SrMgZn5 (I-4m2)

This crystal was modelled from SrMgAu5 (I-4m2; itself a constructed crystal) by replacing Au by Zn.

We optimised the atoms and lattice with plane-wave r2SCAN in our DFT code, keeping the symmetry. For comparison we relaxed it with PBEsol (our DFT code) and the machine-learned potential PET-MAD-S 1.6.

Computing times, on virtual CPUs of a shared AMD EPYC server
Method | k-points | One run
r2SCAN (our DFT code) | 8×8×8 | 59 s on 1 CPU
PBEsol (our DFT code) | 8×8×8 | 50 s on 1 CPU
OFR2 (VASP) | 8×8×8 | not given
r2SCAN+D4 (our DFT code) | 8×8×8 | 2 min on 1 CPU
HSE06 (our DFT code) | 7×7×7 | 77 s on 6 CPUs
PET-MAD-S 1.6 | n/a | under 1 s on 1 CPU
One run is the wall time to compute the 7-atom cell from scratch, at fixed geometry with those k-points, plus any analysis of its bands, orbitals and charges, which differs between methods.

The resistivity is only the part that phonons cause in a perfect, ordered crystal, by the Boltzmann equation with harmonic phonons and no thermal expansion. In tests, half of 74 compounds measured 1.1 to 2 times r2SCAN's value, or 1.2 to 2.1 times PBEsol's, in part from their defects. A quarter measured more, carbides often several times as much, and a few about a third less than was computed. The mean over directions is the inverse of the mean conductivity, and is near a polycrystal's value. The density of states is a broadened average over interpolated bands, and can be 20% or more from the value at the Fermi level itself.

Tetragonal, I-4m2 (No. 119), with a = 6.904 Å, c = 5.408 Å
Mg 2d (1/2, 0, 1/4)
Sr 2a (0, 0, 0)
Zn 2c (0, 1/2, 1/4), 8g (0.314, 0.314, 0)

Formation energy (eV/atom): r2SCAN gives −0.168, PBEsol gives −0.153, PET-MAD-S 1.6 gives −0.206
Volume per atom (Å³): r2SCAN gives 18.41, PBEsol gives 17.99, PET-MAD-S 1.6 gives 18.47
Resistivity from phonons at 300 K (mean over directions), in μΩ cm: r2SCAN gives 20.7, PBEsol gives 18.7
Bulk modulus (GPa): PBEsol gives 57, PET-MAD-S 1.6 gives 54
Density of states at E_F (states/eV per atom): r2SCAN gives 0.26, PBEsol gives 0.28
Highest phonon at Γ (cm⁻¹): PBEsol gives 309, PET-MAD-S 1.6 gives 313

It has no band gap in r2SCAN. It has none in HSE06 either.

At 0 K, r2SCAN finds no imaginary vibration in a supercell of 56 atoms.